Relaxed structures from a DFT study of these cases:
- Hf(NO3)4 adsorbed on a full inhibitor layer of butanethiol (bound by BuSH → C4H9S* + ½ H2; 6.1 per nm²) on bare Cu(111)
- the reaction Hf(NO3)4 → HfN4O12* (with its ring open) at a full inhibitor layer of butanethiol (bound by BuSH → C4H9S* + ½ H2; 6.1 per nm²) on bare Cu(111)
- the reaction [C4H9S]* + Hf(NO3)4 → NO3* + [C4H9S]Hf(NO3)3 at a full inhibitor layer of butanethiol (bound by BuSH → C4H9S* + ½ H2; 6.1 per nm²) on bare Cu(111)
- Hf(NO3)4 adsorbed on a full inhibitor layer of butanethiol (bound by BuSH → C4H9S* + ½ H2; 6.1 per nm²), less one molecule per cell, on bare Cu(111)
- the reaction Hf(NO3)4 → HfN4O12* (with its ring open) at a full inhibitor layer of butanethiol (bound by BuSH → C4H9S* + ½ H2; 6.1 per nm²), less one molecule per cell, on bare Cu(111)
- the reaction [C4H9S]* + Hf(NO3)4 → NO3* + [C4H9S]Hf(NO3)3 at a full inhibitor layer of butanethiol (bound by BuSH → C4H9S* + ½ H2; 6.1 per nm²), less one molecule per cell, on bare Cu(111)

They can include metastable forms and reference structures, such as a clean host or a free molecule. Learned potentials proposed many of the starting structures, and made any amorphous part.

A slab (C36Cu108H81HfN4O12S9), relaxed in r2SCAN+rVV10 with the first 54 atoms held:
251
Lattice="13.0813 0 0 -6.5407 11.3288 0 0 0 35" pbc="T T F"
Cu 2.907 0 6
Cu 7.267 0 6
Cu 11.628 0 6
Cu 0.727 1.259 6
Cu 5.087 1.259 6
Cu 9.448 1.259 6
Cu -1.454 2.518 6
Cu 2.907 2.518 6
Cu 7.267 2.518 6
Cu 0.727 3.776 6
Cu 5.087 3.776 6
Cu 9.448 3.776 6
Cu -1.454 5.035 6
Cu 2.907 5.035 6
Cu 7.267 5.035 6
Cu -3.634 6.294 6
Cu 0.727 6.294 6
Cu 5.087 6.294 6
Cu -1.454 7.553 6
Cu 2.907 7.553 6
Cu 7.267 7.553 6
Cu -3.634 8.811 6
Cu 0.727 8.811 6
Cu 5.087 8.811 6
Cu -5.814 10.07 6
Cu -1.453 10.07 6
Cu 2.907 10.07 6
Cu 1.454 0 8.055
Cu 5.814 0 8.055
Cu 10.174 0 8.055
Cu -0.727 1.259 8.055
Cu 3.634 1.259 8.055
Cu 7.994 1.259 8.055
Cu 1.454 2.518 8.055
Cu 5.814 2.518 8.055
Cu 10.174 2.518 8.055
Cu -0.727 3.776 8.055
Cu 3.634 3.776 8.055
Cu 7.994 3.776 8.055
Cu -2.907 5.035 8.055
Cu 1.454 5.035 8.055
Cu 5.814 5.035 8.055
Cu -0.727 6.294 8.055
Cu 3.634 6.294 8.055
Cu 7.994 6.294 8.055
Cu -2.907 7.553 8.055
Cu 1.454 7.553 8.055
Cu 5.814 7.553 8.055
Cu -5.087 8.811 8.055
Cu -0.727 8.811 8.055
Cu 3.634 8.811 8.055
Cu -2.907 10.07 8.055
Cu 1.454 10.07 8.055
Cu 5.814 10.07 8.055
Cu 2.142 1.247 10.107
Cu 6.535 1.236 10.095
Cu 10.902 1.231 10.109
Cu -0.01 2.515 10.121
Cu 4.346 2.5 10.105
Cu 8.72 2.512 10.073
Cu 6.539 3.739 10.099
Cu 10.914 3.729 10.114
Cu 2.171 3.773 10.088
Cu -0.004 5.035 10.128
Cu 4.353 5.014 10.122
Cu 8.714 5.018 10.127
Cu -2.178 6.28 10.103
Cu 2.193 6.324 10.118
Cu 6.542 6.283 10.101
Cu 0.005 7.533 10.099
Cu 4.355 7.524 10.097
Cu 8.73 7.517 10.105
Cu -2.192 8.789 10.118
Cu 2.162 8.818 10.132
Cu 6.555 8.788 10.1
Cu 4.335 10.04 10.06
Cu -4.364 10.073 10.101
Cu 0 10.066 10.085
Cu -2.191 11.301 10.094
Cu 2.188 11.289 10.101
Cu 6.505 11.301 10.136
Cu 5.148 1.221 12.115
Cu 9.456 1.27 12.055
Cu 7.296 2.476 12.15
Cu 2.83 2.577 12.117
Cu 5.089 3.683 12.138
Cu 9.452 3.714 12.134
Cu -1.429 4.993 12.146
Cu 7.276 4.982 12.143
Cu 2.925 5.07 12.139
Cu 5.071 6.341 12.144
Cu -3.611 8.823 12.133
Cu 0.711 8.817 12.129
Cu 5.155 8.784 12.062
Cu -5.823 10.129 12.143
Cu -1.464 10.099 12.139
Cu 4.898 11.167 12.149
Cu 0.71 11.264 12.104
Cu 2.904 0.008 12.154
Cu 0.713 1.245 12.166
Cu 0.694 3.734 12.153
Cu -3.634 6.317 12.175
Cu 0.768 6.372 12.163
Cu -1.45 7.469 12.153
Cu 7.282 7.478 12.154
Cu 2.927 7.666 12.201
Cu 11.623 2.449 12.252
S 3.707 9.334 13.667
S 3.712 1.381 13.812
S 8.061 1.018 13.904
S 10.183 5.018 13.887
S 1.433 5.055 13.885
S 5.753 5.066 13.859
S -5.07 8.781 13.863
S -0.821 8.803 13.89
S -0.599 1.182 14.031
Cu 10.286 0.733 14.275
H 5.18 7.905 14.947
H 6.527 2.434 15.094
H 3.17 6.005 15.239
H 1.018 7.925 15.155
C 4.663 8.84 15.177
H 0.984 9.698 15.2
H 3.163 4.239 15.335
H 7.64 4.664 15.293
H -0.97 4.814 15.315
H 7.189 6.373 15.252
H -3.802 7.394 15.337
C 0.378 8.796 15.312
H -3.188 9.053 15.349
H 5.417 9.626 15.283
H 2.532 0.025 15.395
C 3.483 0.558 15.446
C 7.414 1.886 15.423
H 0.663 2.705 15.353
C 2.533 5.13 15.383
C -1.906 5.363 15.424
C 6.803 5.358 15.361
H -1.682 6.43 15.37
C -4.091 8.445 15.413
H -2.25 11.154 15.514
C -0.186 2.068 15.609
H 8.211 2.589 15.675
H -1.054 2.695 15.82
O 10.238 0.459 16.171
H 6.23 0.364 16.384
H 4.428 2.197 16.447
H 3.187 7.847 16.391
C 3.809 8.747 16.428
H 2.674 2.249 16.492
H 3.138 9.605 16.474
H 1.034 0.609 16.62
C 7.14 0.941 16.578
C 3.534 1.574 16.567
H 10.151 3.907 16.628
H 5.502 4.198 16.62
C 5.993 5.177 16.627
H 1.067 6.077 16.647
H 7.243 8.14 16.606
C -4.915 8.726 16.648
C -0.346 8.743 16.642
H 7.959 0.227 16.67
H 1.064 4.33 16.732
C -2.682 4.974 16.663
C 1.723 5.2 16.662
H 9.451 5.519 16.688
H 5.193 5.922 16.655
H -0.976 7.85 16.69
H -5.231 9.775 16.663
H 12.39 0.371 16.824
C 0.088 1.132 16.77
H -1.023 9.597 16.751
N 10.127 1.505 16.973
H 1.386 7.941 17.632
H 5.376 9.595 17.617
H 5.315 7.85 17.686
C 4.686 8.747 17.679
H 6.125 2.365 17.839
H 7.628 4.513 17.849
H 3.286 6.119 17.824
H 7.433 6.246 17.807
H -3.741 7.38 17.846
C 0.648 8.732 17.8
H 1.212 9.668 17.794
C 3.564 0.884 17.925
C 7.014 1.729 17.886
H 3.296 4.371 17.87
H -0.926 4.762 17.893
C 2.634 5.242 17.889
C -1.894 5.27 17.939
C 6.877 5.307 17.864
C -4.151 8.393 17.929
H 2.704 0.217 18.03
H 4.427 0.216 17.979
H 7.871 2.402 17.962
H -1.672 6.34 17.987
O 10.122 1.208 18.142
C 0.122 1.916 18.083
H -0.764 2.555 18.134
H 0.988 2.585 18.077
H -3.299 9.066 18.068
H 4.443 2.544 19.01
C 3.911 8.846 18.985
H 3.337 9.774 19.02
H 6.134 0.151 19.126
C 6.97 0.853 19.13
C 3.607 1.848 19.099
H 7.132 7.894 19.06
H 3.218 8.012 19.119
C -0.02 8.545 19.149
H 7.899 0.287 19.228
H 2.693 2.437 19.183
H 10.205 3.78 19.174
C -2.641 4.847 19.197
C 1.869 5.279 19.205
C 6.101 5.254 19.171
H 5.366 6.061 19.233
H -0.467 7.551 19.235
C 8.043 8.489 19.161
H 1.055 0.405 19.342
H 12.362 0.377 19.346
C 0.158 1.027 19.317
H 5.566 4.309 19.281
H 1.212 4.414 19.314
H 9.503 5.4 19.299
H 1.25 6.174 19.285
H -0.817 9.273 19.314
H -5.334 9.522 19.346
H 4.593 8.848 19.837
H 3.734 1.288 20.022
H 6.863 1.464 20.027
H 6.771 5.354 20.026
H -4.505 8.141 20.043
H 0.704 8.647 19.96
O -2.604 10.203 20.028
H -2.05 5.051 20.09
H 2.555 5.275 20.053
H 0.157 1.622 20.23
Hf -2.701 10.038 21.815
O -0.773 6.699 21.945
O -2.657 7.81 21.924
N -1.373 7.735 22.01
O 2.249 0.299 22.072
O -0.803 8.875 22.145
O 5.171 0.394 22.202
O -4.816 9.548 22.236
N -5.233 10.773 22.223
O -6.388 11.065 22.324
N 5.117 0.397 23.51
O -2.168 10.82 23.996
O 5.728 1.193 24.16

A slab (C36Cu108H81S9), relaxed in r2SCAN+rVV10 with the first 54 atoms held:
234
Lattice="13.0813 0 0 -6.5407 11.3288 0 0 0 27.5" pbc="T T F"
Cu 2.907 0 6
Cu 7.267 0 6
Cu 11.628 0 6
Cu 0.727 1.259 6
Cu 5.087 1.259 6
Cu 9.448 1.259 6
Cu -1.454 2.518 6
Cu 2.907 2.518 6
Cu 7.267 2.518 6
Cu 0.727 3.776 6
Cu 5.087 3.776 6
Cu 9.448 3.776 6
Cu -1.454 5.035 6
Cu 2.907 5.035 6
Cu 7.267 5.035 6
Cu -3.634 6.294 6
Cu 0.727 6.294 6
Cu 5.087 6.294 6
Cu -1.454 7.553 6
Cu 2.907 7.553 6
Cu 7.267 7.553 6
Cu -3.634 8.811 6
Cu 0.727 8.811 6
Cu 5.087 8.811 6
Cu -5.814 10.07 6
Cu -1.453 10.07 6
Cu 2.907 10.07 6
Cu 1.454 0 8.055
Cu 5.814 0 8.055
Cu 10.174 0 8.055
Cu -0.727 1.259 8.055
Cu 3.634 1.259 8.055
Cu 7.994 1.259 8.055
Cu 1.454 2.518 8.055
Cu 5.814 2.518 8.055
Cu 10.174 2.518 8.055
Cu -0.727 3.776 8.055
Cu 3.634 3.776 8.055
Cu 7.994 3.776 8.055
Cu -2.907 5.035 8.055
Cu 1.454 5.035 8.055
Cu 5.814 5.035 8.055
Cu -0.727 6.294 8.055
Cu 3.634 6.294 8.055
Cu 7.994 6.294 8.055
Cu -2.907 7.553 8.055
Cu 1.454 7.553 8.055
Cu 5.814 7.553 8.055
Cu -5.087 8.811 8.055
Cu -0.727 8.811 8.055
Cu 3.634 8.811 8.055
Cu -2.907 10.07 8.055
Cu 1.454 10.07 8.055
Cu 5.814 10.07 8.055
Cu 6.51 1.236 10.107
Cu 2.154 1.267 10.123
Cu 10.863 1.258 10.074
Cu -0.008 2.513 10.126
Cu 4.347 2.508 10.109
Cu 8.719 2.503 10.089
Cu 10.914 3.744 10.113
Cu 2.182 3.758 10.113
Cu 6.531 3.762 10.074
Cu -0.004 5.031 10.142
Cu 4.345 5.027 10.135
Cu 8.719 5.022 10.132
Cu -2.175 6.279 10.111
Cu 2.188 6.31 10.115
Cu 6.541 6.285 10.103
Cu 0.007 7.538 10.104
Cu 4.357 7.538 10.106
Cu 8.728 7.523 10.115
Cu -2.189 8.79 10.132
Cu 6.533 8.794 10.126
Cu 4.323 10.04 10.053
Cu -4.353 10.056 10.077
Cu 0.008 10.07 10.097
Cu -6.52 11.313 10.064
Cu -2.178 11.309 10.1
Cu 2.178 11.288 10.11
Cu 2.167 8.816 10.151
Cu 5.083 11.284 11.93
Cu 2.913 0.006 12.093
Cu 7.236 0.01 12.133
Cu 9.427 1.23 12.129
Cu 7.266 2.507 12.073
Cu 5.093 3.732 12.123
Cu 9.456 3.684 12.138
Cu 7.295 4.989 12.149
Cu 5.073 6.347 12.149
Cu 0.717 8.831 12.135
Cu 5.114 8.849 12.117
Cu -5.789 10.129 12.118
Cu -1.465 10.117 12.147
Cu 0.735 1.245 12.205
Cu 5.087 1.238 12.187
Cu 11.635 2.43 12.209
Cu 2.881 2.503 12.204
Cu 0.723 3.705 12.166
Cu -1.435 4.967 12.169
Cu 2.904 5.039 12.157
Cu -3.622 6.304 12.18
Cu 0.751 6.353 12.159
Cu -1.451 7.473 12.153
Cu 7.278 7.484 12.155
Cu 2.911 7.591 12.176
Cu -3.621 8.828 12.155
S 1.368 5.055 13.931
S 5.83 5.112 13.894
S -0.799 8.799 13.905
S 7.947 8.776 13.903
S 3.725 8.912 13.882
S 8.348 0.468 14.048
S -2.906 5.033 13.953
Cu 3.937 11.172 14.008
S 12.438 0.949 14.109
S 4.051 1.943 14.063
H 2.357 0.486 15.056
H 6.901 2.077 15.103
H 8.602 2.614 15.124
H 1.135 9.449 15.189
C 3.379 0.773 15.322
C 7.934 1.762 15.285
H 3.24 4.351 15.277
H 7.714 4.712 15.341
H -0.936 4.874 15.342
H 3.06 6.116 15.263
H -1.609 6.505 15.338
H -3.771 7.434 15.338
H 4.922 7.363 15.292
H 0.782 7.713 15.341
H 5.589 8.999 15.348
H -3.184 9.099 15.289
H -2.529 11.209 15.309
C 2.523 5.171 15.375
C -1.86 5.445 15.429
C 6.85 5.374 15.418
H 7.207 6.405 15.367
C 4.663 8.42 15.381
C -4.076 8.481 15.393
C 0.344 8.715 15.357
H 11.392 2.612 15.524
H 0.085 2.726 15.535
C -0.762 2.038 15.592
H 3.435 9.738 16.546
H 2.77 2.355 16.638
C 3.86 8.729 16.633
C -0.424 8.994 16.636
H -5.15 9.846 16.646
H -0.869 9.996 16.577
H 9.134 0.735 16.733
C 8.115 1.139 16.662
C 3.456 1.498 16.66
H 5.696 4.065 16.666
H 10.187 4.074 16.715
H 1.178 4.173 16.718
C -2.607 5.133 16.711
C 1.744 5.111 16.677
C 6.036 5.108 16.669
H 5.127 5.716 16.654
H 9.535 5.695 16.737
H 0.996 5.913 16.697
H 3.002 8.05 16.699
H 7.308 8.213 16.682
H -1.264 8.296 16.718
C -4.845 8.793 16.662
H 7.44 0.279 16.752
H 11.529 0.447 16.794
H 0.195 0.563 16.813
C 12.36 1.165 16.835
H 4.464 1.921 16.766
H 8.534 2.966 17.694
H 2.141 0.227 17.798
C 7.879 2.099 17.816
H 6.853 2.48 17.773
H 5.496 9.397 17.849
H 1.271 9.61 17.807
C 3.156 0.631 17.873
H 3.362 4.393 17.9
H -0.863 4.848 17.931
H 7.752 4.827 17.935
C 2.637 5.213 17.909
C 6.826 5.403 17.941
H 3.226 6.135 17.851
H -1.47 6.486 17.94
H 7.131 6.454 17.933
H -3.746 7.44 17.913
H 0.914 7.904 17.92
C -4.03 8.497 17.917
C 4.696 8.65 17.906
C 0.446 8.895 17.884
H -3.092 9.057 17.879
H -2.712 11.097 17.87
C -1.784 5.437 17.96
H 5.197 7.677 17.955
C -0.79 1.954 18.135
H 11.365 2.538 18.151
H 0.031 2.68 18.162
H 3.357 9.83 19.139
H -0.822 10.119 19.149
H 9.174 1.119 19.248
C 3.308 1.396 19.18
C 8.137 1.456 19.171
H 2.626 2.25 19.216
H 5.728 4.062 19.249
C 6.052 5.106 19.219
C 1.851 5.196 19.213
C -4.768 8.821 19.208
C 3.877 8.868 19.171
C -0.333 9.14 19.168
H -5.05 9.876 19.244
H 7.496 0.584 19.322
H 4.326 1.784 19.287
H 10.215 4.111 19.297
H 1.264 4.278 19.313
C -2.536 5.152 19.254
H 5.157 5.727 19.297
H 9.655 5.779 19.344
H 1.151 6.034 19.265
H 3.116 8.092 19.288
H 7.395 8.236 19.302
H -1.115 8.389 19.307
H 11.556 0.318 19.355
H 0.225 0.514 19.397
C 12.359 1.059 19.364
H 3.099 0.764 20.047
H 7.952 2.154 19.991
H 0.318 9.112 20.044
H -1.908 5.337 20.129
H 2.515 5.259 20.078
H 6.664 5.29 20.105
H -4.148 8.614 20.083
H 4.507 8.858 20.063
H -0.807 1.635 20.288

A slab (C32Cu108H72HfN4O12S8), relaxed in r2SCAN+rVV10 with the first 54 atoms held:
237
Lattice="13.0813 0 0 -6.5407 11.3288 0 0 0 30" pbc="T T F"
Cu 2.907 0 6
Cu 7.267 0 6
Cu 11.628 0 6
Cu 0.727 1.259 6
Cu 5.087 1.259 6
Cu 9.448 1.259 6
Cu -1.454 2.518 6
Cu 2.907 2.518 6
Cu 7.267 2.518 6
Cu 0.727 3.776 6
Cu 5.087 3.776 6
Cu 9.448 3.776 6
Cu -1.454 5.035 6
Cu 2.907 5.035 6
Cu 7.267 5.035 6
Cu -3.634 6.294 6
Cu 0.727 6.294 6
Cu 5.087 6.294 6
Cu -1.454 7.553 6
Cu 2.907 7.553 6
Cu 7.267 7.553 6
Cu -3.634 8.811 6
Cu 0.727 8.811 6
Cu 5.087 8.811 6
Cu -5.814 10.07 6
Cu -1.453 10.07 6
Cu 2.907 10.07 6
Cu 1.454 0 8.056
Cu 5.814 0 8.056
Cu 10.174 0 8.056
Cu -0.727 1.259 8.056
Cu 3.634 1.259 8.056
Cu 7.994 1.259 8.056
Cu 1.454 2.518 8.056
Cu 5.814 2.518 8.056
Cu 10.174 2.518 8.056
Cu -0.727 3.776 8.056
Cu 3.634 3.776 8.056
Cu 7.994 3.776 8.056
Cu -2.907 5.035 8.056
Cu 1.454 5.035 8.056
Cu 5.814 5.035 8.056
Cu -0.727 6.294 8.056
Cu 3.634 6.294 8.056
Cu 7.994 6.294 8.056
Cu -2.907 7.553 8.056
Cu 1.454 7.553 8.056
Cu 5.814 7.553 8.056
Cu -5.087 8.811 8.056
Cu -0.727 8.811 8.056
Cu 3.634 8.811 8.056
Cu -2.907 10.07 8.056
Cu 1.454 10.07 8.056
Cu 5.814 10.07 8.056
Cu 2.17 1.247 10.14
Cu 6.53 1.244 10.131
Cu 10.887 1.245 10.14
Cu -0.01 2.502 10.075
Cu 4.357 2.522 10.113
Cu 8.718 2.521 10.106
Cu 2.184 3.748 10.094
Cu 6.524 3.743 10.105
Cu 10.892 3.747 10.098
Cu -0.037 5.023 10.084
Cu 4.355 5.024 10.099
Cu 8.719 5.024 10.107
Cu -2.19 6.302 10.095
Cu 2.184 6.299 10.092
Cu 6.521 6.302 10.102
Cu -0.008 7.544 10.077
Cu 4.358 7.525 10.114
Cu 8.719 7.529 10.103
Cu -2.192 8.804 10.137
Cu 2.17 8.803 10.138
Cu 6.53 8.805 10.133
Cu -4.36 10.064 10.096
Cu 0.002 10.063 10.101
Cu 4.364 10.067 10.096
Cu -2.178 11.314 10.096
Cu 2.182 11.315 10.095
Cu 6.544 11.311 10.105
Cu 5.094 1.279 12.143
Cu -1.435 2.571 12.147
Cu 0.722 3.801 12.087
Cu -1.449 5.028 12.12
Cu 2.862 5.025 12.101
Cu 7.276 5.024 12.067
Cu 0.724 6.248 12.086
Cu -1.432 7.483 12.15
Cu -3.621 8.789 12.15
Cu 5.093 8.774 12.143
Cu -5.807 10.113 12.146
Cu -1.444 10.12 12.149
Cu 2.911 10.121 12.134
Cu -3.632 11.265 12.138
Cu 0.734 11.261 12.136
Cu 0.725 1.285 12.158
Cu 9.456 1.268 12.155
Cu 2.871 2.598 12.188
Cu 7.268 2.579 12.163
Cu 5.085 3.775 12.197
Cu 9.466 3.753 12.183
Cu -3.615 6.303 12.176
Cu 5.086 6.275 12.198
Cu 2.871 7.451 12.182
Cu 7.265 7.466 12.153
Cu 0.726 8.766 12.158
Cu 5.097 11.26 12.155
S 3.577 1.241 13.873
S 7.922 1.261 13.893
S 12.263 1.257 13.91
S -0.818 8.802 13.909
S 3.56 8.805 13.863
S 7.942 8.758 13.888
S 10.066 5.033 14.014
S 4.988 5.026 14.088
H 7.169 4.147 14.662
H 7.157 5.918 14.689
H -0.885 4.137 14.761
H -0.887 5.913 14.776
C -1.462 5.022 15.042
C 6.6 5.024 14.988
H 1.014 0.438 15.243
H 5.424 0.539 15.237
H 5.444 9.421 15.224
H 9.787 0.682 15.297
H 0.908 2.204 15.3
H 5.148 2.293 15.331
H 9.465 2.426 15.309
H -3.591 7.61 15.31
H 5.061 7.687 15.342
H 0.889 7.831 15.308
H -3.304 9.36 15.316
H 1.009 9.596 15.257
C 0.328 1.28 15.368
C 4.664 1.313 15.369
C 9.003 1.437 15.389
C -4.073 8.589 15.393
C 4.638 8.696 15.362
C 0.315 8.76 15.375
C -1.819 5.015 16.515
C 6.403 4.994 16.49
H 3.321 0.155 16.572
H 12.022 0.262 16.645
C 3.852 1.114 16.633
C 3.829 8.96 16.615
H 3.386 9.962 16.557
H 7.721 0.279 16.658
C -0.468 1.187 16.655
C 8.189 1.271 16.657
H 3.085 1.892 16.703
H 7.368 1.996 16.671
H 11.89 2.01 16.704
H -2.473 5.867 16.734
H -1.209 8.029 16.703
H 7.37 7.986 16.651
H 2.997 8.253 16.67
C -4.903 8.727 16.654
C -0.485 8.852 16.66
H -5.389 9.71 16.66
H -1.074 9.777 16.657
H 5.808 4.12 16.778
H 8.317 4.099 16.83
H 10.68 4.117 16.751
H 5.824 5.87 16.811
H 8.334 5.84 16.87
O 2.752 5.724 17.03
H 0.077 4.246 17.202
C 7.755 4.967 17.191
H -0.021 5.992 17.169
C -0.591 5.09 17.414
H 1.183 0.425 17.806
H 5.551 0.432 17.769
H 5.552 9.512 17.781
H 1.148 9.625 17.826
H 9.9 0.753 17.856
C 4.718 1.133 17.89
C 0.423 1.209 17.894
C 9.042 1.432 17.914
H 0.975 2.155 17.932
H 9.463 2.444 17.941
H -3.625 7.561 17.939
H 0.996 7.886 17.884
C -4.061 8.567 17.918
C 0.415 8.813 17.891
C 4.678 8.858 17.879
H -3.214 9.26 17.874
H 5.168 2.125 18.008
H 5.079 7.841 17.972
N 2.965 5.477 18.18
O 3.785 4.558 18.59
C 7.65 4.936 18.706
C -0.979 5.101 18.887
H 7.054 4.084 19.043
H 3.443 10.214 19.035
C 3.926 0.778 19.14
H 7.167 5.838 19.086
H -1.739 5.863 19.081
C 3.901 9.228 19.136
H -3.064 11.114 19.051
H 7.861 0.15 19.211
H 12.185 0.066 19.179
C -0.364 1.019 19.182
C 8.258 1.168 19.194
H -1.396 4.14 19.197
H 8.634 4.863 19.177
O 2.403 6.099 19.178
C -4.862 8.807 19.191
C -0.359 8.921 19.196
H -5.27 9.821 19.215
H 3.116 1.49 19.308
H 7.411 1.85 19.288
H 11.975 1.811 19.313
H -1.092 8.116 19.285
H 7.378 8.114 19.268
H 3.097 8.515 19.331
H -0.899 9.869 19.261
H -0.125 5.329 19.525
H 4.563 0.778 20.026
H 4.554 9.266 20.008
H 0.291 1.038 20.054
H 8.887 1.294 20.077
H -4.244 8.677 20.081
H 0.308 8.858 20.058
O 1.981 3.31 20.529
O 5.221 6.211 20.645
O 4.938 3.354 20.653
Hf 3.444 4.934 20.712
N 1.129 3.856 21.35
N 4.754 7.068 21.507
O 0.092 3.364 21.658
O 1.548 5.004 21.781
N 4.978 3.189 21.941
O 3.539 6.785 21.855
O 5.372 7.995 21.923
O 5.664 2.385 22.484
O 4.176 4.002 22.556
